Relaxed structures: amorphous Si81Zr10B9 oxynitride with 16% N

A learned potential made each cell by melting and quenching, and DFT then relaxed it at 0 K.

A cell of the glass, with its volume free (B3N11O56Si30Zr4), relaxed in r2SCAN+rVV10:
104
Lattice="11.5104 0 0 0 11.5104 0 0 0 11.5104" pbc="T T T"
O 4.659 1.02 0.189
N 5.536 10.223 0.235
Si 11.465 1.282 0.491
O 0.92 2.657 0.477
O 8.109 3.473 0.532
O 8.233 6.136 0.477
Zr 3.495 10.769 0.466
Si 6.096 0.29 0.554
Si 8.576 1.932 0.58
Si 5.508 8.611 0.748
O 3.366 3.547 0.754
O 0.863 7.783 0.847
Si 7.337 4.858 0.892
O 10.49 6.021 0.9
O 1.375 5.161 1.223
O 2.309 0.69 1.277
O 3.863 8.563 1.29
Si 1.896 3.677 1.413
Si 0.385 6.38 1.542
N 11.333 0.499 2.046
O 6.391 8.244 2.026
O 8.886 1.502 2.105
O 6.383 0.365 2.153
O 2.315 10.109 2.241
O 7.08 5.011 2.462
Si 1.389 11.48 2.624
O 2.007 3.121 2.906
Si 3.321 8.957 2.851
Si 9.922 0.754 3.079
O 4.476 1.722 3.145
O 0.465 6.511 3.16
Si 6.026 1.303 3.421
O 6.914 2.648 3.427
O 4.649 9.565 3.518
Si 5.94 8.443 3.619
Si 3.01 2.082 3.663
O 3.075 5.679 3.68
O 2.135 0.731 3.848
Si 6.796 4.203 3.829
O 2.364 8.122 3.826
O 9.061 11.069 3.823
O 0.466 10.416 3.918
Si 1.811 6.601 4.078
O 7.19 9.269 4.247
O 10.387 1.751 4.271
O 5.278 4.409 4.295
N 5.405 7.115 4.341
Si 4.499 5.804 4.588
Si 7.678 10.729 4.661
N 6.491 0.434 4.802
B 0.189 9.755 4.943
O 7.875 4.573 5.004
O 3.211 2.737 5.117
O 1.428 6.296 5.631
Si 10.62 1.798 5.87
O 11.384 9.077 5.967
O 3.927 5.63 6.125
N 0.726 1.678 6.317
O 7.955 10.646 6.319
Si 2.277 2.457 6.369
Si 8.184 3.861 6.439
O 10.158 0.364 6.526
N 9.767 3.1 6.528
O 6.909 2.881 6.715
Si 2.439 5.538 6.703
Zr 6.585 0.945 6.878
N 1.972 3.943 7.121
N 2.857 1.099 7.295
Si 9.021 11.224 7.453
Si 1.199 0.793 7.709
B 10.023 3.991 7.657
N 8.8 4.78 7.786
Zr 10.895 8.734 8.013
O 5.224 0.067 8.074
O 2.318 6.349 8.11
O 9.472 7.376 8.055
O 8.102 0.81 8.161
N 0.842 10.772 8.33
O 9.569 10.082 8.41
Si 3.943 0.872 8.544
O 11.12 4.134 8.458
Si 1.156 3.667 8.628
Si 8.715 6.136 8.815
O 1.128 2.02 8.987
O 4.309 2.269 9.263
O 7.158 6.343 9.282
Si 2.91 5.775 9.539
O 4.534 5.75 9.484
O 0.246 8.172 9.716
N 2.165 4.27 9.85
O 2.972 0.15 9.871
Si 1.412 10.893 9.873
O 9.682 5.937 10.145
Si 5.88 6.168 10.283
O 2.525 6.977 10.571
Zr 3.001 2.438 10.731
Si 1.378 8.046 10.845
O 2.019 9.606 10.777
O 0.512 0.194 10.921
O 5.641 7.59 11.032
O 7.428 0.979 11.416
O 10.033 1.751 11.385
O 6.059 4.998 11.413
B 9.489 6.043 11.483

A cell of the glass, with its volume free (B4N10O55Si29Zr3), relaxed in r2SCAN+rVV10:
101
Lattice="11.2132 0 0 0 11.2132 0 0 0 11.2132" pbc="T T T"
O 9.692 0.537 0.145
O 6.263 7.828 0.117
O 1.061 1.101 0.194
Si 2.574 1.689 0.275
N 2.024 7.396 0.327
O 11.078 6.305 0.391
O 8.85 7.581 0.385
O 5.043 4.72 0.491
Si 9.449 6.115 0.512
Si 7.61 8.593 0.548
Si 10.795 1.591 0.615
O 2.374 3.297 0.622
Si 4.541 10.926 1.358
Si 1.074 6.632 1.475
N 3.492 1.05 1.575
B 2.066 3.898 1.837
O 1.604 5.178 1.897
O 5.964 0.07 2.028
O 9.163 5.499 1.957
Si 5.377 4.558 2.062
O 7.462 9.081 2.078
O 4.004 9.565 2.058
O 10.656 1.629 2.23
O 6.915 4.929 2.373
O 8.467 0.206 2.632
O 4.993 3.073 2.581
B 8.164 5.179 2.838
O 0.593 7.442 2.79
Si 7.159 10.507 2.787
Si 3.693 2.133 2.907
O 4.454 5.599 2.906
N 2.285 3.16 3.055
B 3.877 8.77 3.152
Si 9.445 1.288 3.276
O 8.692 2.682 3.599
O 4.919 8.017 3.635
O 2.676 8.644 3.771
Si 1.11 8.409 3.996
O 0.421 9.848 4.063
O 11.004 3.827 4.173
O 8.558 5.106 4.157
Si 4.714 6.507 4.222
O 3.915 1.312 4.281
O 6.77 10.309 4.324
Si 1.29 3.277 4.48
Si 9.418 3.789 4.556
O 9.979 0.778 4.708
O 5.841 5.956 5.197
O 3.37 6.467 5.181
N 1.43 1.798 5.275
Zr 0.355 0.01 5.488
O 0.822 7.71 5.482
O 1.915 4.344 5.56
Si 3.041 1.371 5.678
Si 6.455 9.649 5.748
O 4.838 9.739 6.001
O 9.307 3.457 6.122
N 7.125 8.119 6.135
O 2.609 11.001 6.089
Si 2.885 5.37 6.25
N 3.903 2.03 6.899
Si 1.468 7.726 6.951
Si 3.588 10.012 6.96
O 4.17 4.782 7.066
Zr 6.341 6.353 7.102
O 2.739 8.653 7.098
N 7.208 10.473 7.095
O 11.169 10.22 7.184
O 7.399 2.08 7.36
Si 8.334 3.413 7.418
O 7.506 4.805 7.434
O 1.995 6.216 7.398
Si 7.595 8.856 7.622
Si 4.398 3.256 7.783
O 9.162 8.582 7.975
Si 7.222 0.632 8.1
O 0.481 7.936 8.284
Si 10.591 9.225 8.296
O 3.842 10.563 8.434
N 6.538 8.019 8.598
O 9.302 3.261 8.713
O 8.567 0.402 9.005
O 5.93 0.711 9.086
N 5.035 3.366 9.25
O 0.195 4.756 9.355
O 5.515 5.971 9.433
Si 4.472 0.265 9.613
Zr 1.492 6.169 9.705
O 10.461 9.884 9.76
Si 10.07 4.004 9.903
O 3.071 5.156 9.942
Si 5.573 7.58 9.869
N 3.964 8.065 9.984
O 3.312 1.335 10.085
Si 4.677 4.712 10.115
Si 9.158 10.769 10.234
O 9.059 5.14 10.508
O 7.96 9.851 10.805
B 3.128 7.868 10.95
O 4.72 10.636 10.99
O 10.478 3.018 11.123

A cell of the glass, with its volume free (B3N11O56Si30Zr4), relaxed in r2SCAN+rVV10:
104
Lattice="11.2234 0 0 0 11.2234 0 0 0 11.2234" pbc="T T T"
Si 8.049 0.291 0.13
N 1.176 9.812 0.268
O 4.939 1.7 0.507
Si 0.154 8.473 0.576
O 9.86 8.968 0.765
O 6.565 7.645 0.891
N 7.457 10.106 0.904
Si 5.95 9.202 1.102
O 2.767 0.339 1.332
N 8.585 1.355 1.487
O 4.264 6.587 1.485
Si 7.77 2.849 1.589
Si 1.367 10.857 1.621
O 0.086 0.61 1.707
Si 3.853 1.478 1.697
B 7.332 7.142 1.919
Si 8.76 9.429 1.89
O 3.023 2.797 1.99
O 0.659 7.823 1.989
O 7.078 5.845 2.264
O 8.751 3.902 2.396
Si 9.908 0.828 2.539
O 6.407 2.937 2.5
N 8.225 8.003 2.617
B 1.591 8.463 2.734
N 5.365 9.356 2.662
O 2.5 5.201 2.778
Si 3.469 6.441 2.866
O 1.472 9.847 2.95
O 4.665 0.85 2.977
N 9.398 10.473 3.12
O 2.654 7.831 3.247
Si 7.998 4.984 3.332
Si 2.87 3.712 3.356
Si 4.94 10.645 3.641
O 10.378 1.832 3.741
O 1.367 3.432 3.949
Si 5.803 3.176 4.031
O 8.99 6.001 4.1
O 4.455 6.422 4.142
N 4.259 3.576 4.239
Si 8.373 7.54 4.25
O 1.65 0.964 4.438
Si 0.591 2.162 4.519
O 7.045 4.351 4.541
O 3.765 9.977 4.583
Zr 5.049 8.141 4.744
O 6.872 7.381 4.804
Si 9.582 10.256 4.875
O 6.087 10.685 4.884
O 6.433 1.99 4.956
N 9.133 8.603 5.324
Zr 1.874 10.441 5.385
O 11.053 10.568 5.387
N 8.609 0.256 5.629
Si 6.917 0.629 5.648
O 0.256 2.579 6.082
O 1.425 8.677 6.322
O 9.189 2.897 6.544
O 5.112 8.182 6.725
Zr 7.713 4.707 6.756
O 8.944 6.209 6.767
B 10.572 3.172 6.863
Si 8.989 7.853 6.915
Si 8.805 1.294 6.984
O 2.779 11.147 7.042
N 7.13 1.169 7.335
O 6.247 5.853 7.315
Si 6.115 7.415 7.707
O 7.582 8.161 7.728
O 10.291 8.292 7.73
Si 0.7 8.376 7.707
O 10.843 3.97 7.931
O 9.857 1.027 8.158
O 1.285 6.957 8.275
Si 3.6 10.716 8.331
O 5.147 11.13 8.352
O 7.812 3.953 8.581
O 3.555 9.083 8.557
Si 6.227 1.034 8.761
O 0.953 9.515 8.84
O 5.375 7.392 9.241
O 5.486 2.394 9.253
Si 10.824 4.171 9.56
Si 10.38 1.161 9.694
O 0.658 0.696 9.774
Si 1.455 6.524 9.809
Si 4.098 8.299 9.805
O 2.943 11.118 9.759
O 1.001 4.954 9.947
Si 1.434 10.546 9.97
O 7.039 0.598 10.115
Si 7.98 4.461 10.119
O 10.503 2.698 10.171
O 9.55 4.962 10.197
O 3.051 7.034 10.228
O 7.105 5.76 10.444
O 9.477 0.171 10.581
O 0.379 7.336 10.695
Si 5.59 2.877 10.806
O 4.734 4.246 10.936
Zr 5.272 6.092 11.094
O 4.784 9.064 11.089
N 7.278 3.252 11.205

A cell of the glass, with its volume free (B3N11O56Si30Zr4), relaxed in r2SCAN+rVV10:
104
Lattice="11.3572 0 0 0 11.3572 0 0 0 11.3572" pbc="T T T"
O 0.191 0.689 0.029
O 1.765 5.09 0.043
Si 1.809 0.709 0.249
O 4.768 1.804 0.235
O 10.038 8.093 0.187
O 8.946 10.503 0.216
N 2.156 2.403 0.32
Si 2.438 6.518 0.421
O 6.724 3.537 0.503
Si 1.01 3.712 0.502
O 1.25 7.623 0.591
Si 3.653 2.658 1.028
O 4.145 4.195 1.106
Si 9.203 9.155 1.056
O 7.801 8.453 1.477
O 2.224 11.264 1.599
O 3.355 6.484 1.775
N 0.453 3.912 2.056
Si 6.795 4.081 2.051
Si 4.379 5.321 2.268
N 6.101 5.617 2.284
N 10.106 9.599 2.427
O 9.511 1.049 2.619
O 3.486 2.185 2.571
O 8.194 3.561 2.641
O 5.969 0.448 2.93
Zr 6.896 7.502 2.922
O 5.868 3.031 3.032
O 1.454 9.283 3.144
Si 2.273 10.72 3.126
Zr 7.629 1.619 3.205
B 0.056 3.926 3.263
O 5.169 8.133 3.376
Si 9.733 11.01 3.354
Si 11.273 9.159 3.603
Si 4.358 2.876 3.747
N 3.924 4.593 3.823
N 3.752 10.237 3.81
O 8.23 10.871 4.039
Si 5.015 0.056 4.157
O 1.687 0.449 4.189
Si 3.985 8.581 4.397
O 11.055 4.004 4.519
O 3.098 7.18 4.476
O 7.626 8.391 4.546
N 10.902 10.616 4.547
O 10.888 8.048 4.713
N 4.363 1.578 4.903
O 7.5 1.861 5.125
Si 3.56 5.717 5.082
Si 7.509 9.909 5.168
O 10.756 1.542 5.361
N 5.963 10.603 5.362
Si 0.67 0.473 5.497
Si 10.437 3.079 5.731
B 7.736 2.825 6.04
O 8.914 3.523 5.954
O 2.409 5.03 5.99
O 4.892 5.976 6.009
O 4.264 8.742 6.014
Zr 10.408 9.317 6.246
Si 3.563 1.386 6.431
N 1.853 1.56 6.53
N 8.4 9.856 6.631
Si 4.978 10.059 6.648
O 0.571 10.695 6.833
O 6.844 3.119 7.012
O 3.821 11.178 6.959
O 11.129 3.235 7.164
O 0.3 5.712 7.391
O 7.114 6.347 7.354
O 4.32 2.341 7.508
Si 1.821 5.191 7.493
Si 5.53 6.081 7.501
Si 1.092 2.491 7.737
O 11.011 8.222 7.729
O 5.934 9.77 7.901
Si 5.618 3.14 8.046
B 8.088 6.94 8.107
Si 7.55 9.649 8.107
O 9.269 6.275 8.227
O 1.955 3.762 8.273
O 5.219 4.687 8.267
O 2.622 6.327 8.254
Si 10.819 6.722 8.307
O 4.976 7.258 8.461
O 7.935 8.177 8.692
O 2.913 8.91 8.686
Zr 1.63 10.368 8.828
O 0.536 1.49 8.937
Si 3.479 7.431 9.034
O 7.915 10.773 9.196
O 6.133 2.525 9.44
O 0.038 6.759 9.812
O 9.451 1.321 10.014
O 0.464 9.398 10.06
O 2.479 0.011 10.292
Si 10.967 1.752 10.301
Si 8.383 0.201 10.514
O 3.414 7.074 10.604
O 11.17 3.279 10.799
Si 0.124 8.01 10.844
Si 6.208 2.251 11.018
O 7.206 1.003 11.281

A cell of the glass, with its volume free (B4N10O55Si29Zr3), relaxed in r2SCAN+rVV10:
101
Lattice="11.2283 0 0 0 11.2283 0 0 0 11.2283" pbc="T T T"
Si 3.327 4.663 0.122
Si 9.893 1.734 0.178
O 10.929 2.991 0.241
O 2.671 6.167 0.187
O 9.49 6.32 0.224
Si 7.718 9.201 0.452
O 10.564 0.385 0.82
O 8.55 1.912 1.034
B 0.396 10.707 0.956
O 6.697 8.07 1.082
O 2.913 8.471 1.111
N 8.354 4.33 1.349
O 3.853 4.094 1.555
B 8.095 2.999 1.758
N 8.48 9.445 1.978
O 0.475 6.331 2.096
O 0.436 10.043 2.144
Zr 9.932 5.479 2.512
Si 7.519 8.041 2.518
Zr 2.079 7.302 2.583
O 8.418 6.767 2.799
O 7.438 2.65 2.931
O 10.562 3.51 2.925
O 3.751 6.277 2.864
Si 4.2 4.755 3.009
Zr 9.902 10.295 3.163
O 5.764 4.574 3.48
O 9.693 1.026 3.721
O 6.491 8.3 3.752
Si 10.588 2.327 3.965
Si 6.628 3.344 4.127
O 3.378 4.005 4.225
O 10.246 8.585 4.224
O 0.801 1.678 4.405
O 10.175 5.685 4.53
O 1.951 7.27 4.602
N 5.465 2.406 5.006
O 8.535 10.07 5.082
O 7.043 0.618 5.349
O 7.698 3.781 5.307
Si 6.587 8.031 5.349
O 10.24 3.191 5.446
Si 4.171 3.433 5.526
Si 9.28 8.608 5.505
B 7.317 10.531 5.547
O 2.585 0.278 5.695
Si 1.028 0.691 5.651
B 5.827 1.191 5.684
O 8.103 7.52 5.678
O 0.212 10.515 5.737
Si 10.686 4.974 5.823
O 5.499 7.004 5.859
Si 1.822 6.855 6.141
N 6.405 9.565 6.119
O 0.907 5.473 6.3
Si 8.822 3.424 6.391
O 4.81 4.612 6.409
O 3.223 2.624 6.546
N 5.022 0.546 6.697
Si 3.43 1.051 6.86
O 9.986 8.8 6.941
Si 4.78 6.102 6.99
N 1.345 8.248 7.049
O 0.623 1.399 7.076
N 9.596 4.749 7.135
Si 0.223 9.492 7.061
N 3.203 6.681 7.228
Si 5.247 10.145 7.221
O 3.886 9.291 7.295
O 8.494 2.233 7.404
Si 2.826 8.228 7.934
O 2.82 0.666 8.307
O 5.672 6.158 8.347
Si 1.188 0.732 8.467
O 8.222 10.974 8.517
N 0.578 10.336 8.555
Si 8.343 1.377 8.763
Si 9.956 5.034 8.776
O 5.698 10.159 8.786
O 9.974 6.654 8.973
O 0.15 4.351 9.216
O 6.84 1.426 9.456
Si 6.858 10.989 9.494
O 0.918 1.771 9.633
N 2.484 8.458 9.619
O 8.812 4.405 9.749
O 9.52 1.601 9.824
Si 5.516 6.037 9.957
Si 1.062 9.389 9.954
Si 0.751 3.251 10.254
O 4.575 4.757 10.318
Si 9.823 7.507 10.347
O 4.759 7.385 10.462
O 11.177 8.349 10.542
O 8.603 8.564 10.452
O 6.941 5.863 10.663
O 2.19 3.684 10.794
Si 3.245 7.681 10.979
O 7.017 10.488 11.009
Si 8.303 5.137 11.143
O 1.245 10.489 11.134

A cell of the glass, with its volume free (B3N11O56Si30Zr4), relaxed in r2SCAN+rVV10:
104
Lattice="11.5078 0 0 0 11.5078 0 0 0 11.5078" pbc="T T T"
O 8.392 7.842 0.036
O 10.102 2.789 0.241
Zr 0.579 2.854 0.156
O 5.303 11.501 0.155
Si 8.504 2.793 0.27
Si 6.823 7.91 0.47
O 1.542 9.669 0.591
O 9.037 10.791 0.698
O 4.133 9.099 0.766
Si 5.18 10.256 1.177
O 5.499 2.432 1.325
N 6.675 9.424 1.309
N 2.047 4.585 1.423
Si 2.793 6.096 1.424
O 6.606 6.611 1.44
N 8.034 2.872 1.941
O 1.844 7.294 1.933
Si 8.08 10.207 1.886
Si 1.429 8.836 1.978
O 1.056 2.345 2.148
O 11.352 8.725 2.261
Si 6.417 3.182 2.41
O 4.105 6.186 2.402
O 4.63 10.874 2.546
O 7.638 0.082 2.652
Si 1.904 3.577 2.717
Si 5.672 6.168 2.676
O 8.9 9.246 2.87
Si 8.132 1.563 3.04
O 6.02 4.595 2.988
O 2.261 9.634 3.105
Si 10.421 9.256 3.436
Si 3.622 10.284 3.669
O 10.906 10.8 3.688
O 6.661 2.16 3.789
O 9.437 1.54 3.94
O 6.075 7.118 3.905
O 2.439 3.716 4.189
O 3.253 0.063 4.531
O 4.449 9.14 4.467
Si 10.207 0.318 4.713
O 10.485 8.323 4.741
Si 5.758 8.331 4.928
O 0.952 6.933 5.137
O 7.043 9.295 5.126
O 9.097 10.902 5.418
O 6.633 0.291 5.537
Si 6.199 1.833 5.452
B 11.384 7.639 5.532
O 11.174 0.988 5.76
N 4.626 2.059 5.857
Si 7.611 10.579 5.903
Si 3.513 0.762 5.981
O 7.315 2.77 6.165
Zr 2.922 3.553 6.277
O 3.653 5.773 6.278
O 5.534 7.657 6.357
N 2.158 1.656 6.461
O 6.269 5.125 6.641
Si 0.848 0.707 6.831
O 1.291 10.629 6.756
Si 5.089 6.221 6.905
O 3.667 10.919 6.947
Zr 1.908 6.897 6.983
N 11.248 7.729 6.991
B 2.554 10.072 6.957
O 2.648 8.722 7.083
O 1.345 4.435 7.198
Si 7.022 3.852 7.329
O 7.775 10.438 7.497
B 10.36 8.305 7.745
O 8.418 4.185 8.104
O 0.213 0.993 8.282
O 6.063 3.219 8.436
N 3.418 3.768 8.502
O 4.902 6.484 8.48
N 9.49 8.725 8.687
Si 1.919 4.534 8.793
O 1.91 6.173 8.844
Si 8.649 10.222 8.826
Si 4.785 3.508 9.413
O 7.361 6.117 9.474
Si 11.4 0.2 9.644
Si 8.446 4.903 9.559
O 0.732 10.304 9.624
N 9.678 11.419 9.626
O 9.878 5.604 9.83
Si 5.766 6.227 9.81
O 1.094 3.86 10.026
O 7.547 10.343 10.047
O 2.868 8.735 10.051
O 4.861 2.187 10.377
O 5.245 4.79 10.376
Zr 9.914 7.477 10.374
O 0.267 7.961 10.638
Si 1.371 9.165 10.571
N 5.62 7.661 10.73
Si 8.447 11.482 10.847
O 0.462 1.056 10.89
O 8.01 4.03 10.856
Si 3.958 8.035 11.051
N 7.571 1.419 11.2
Si 5.817 1.508 11.471
O 3.293 6.617 11.47
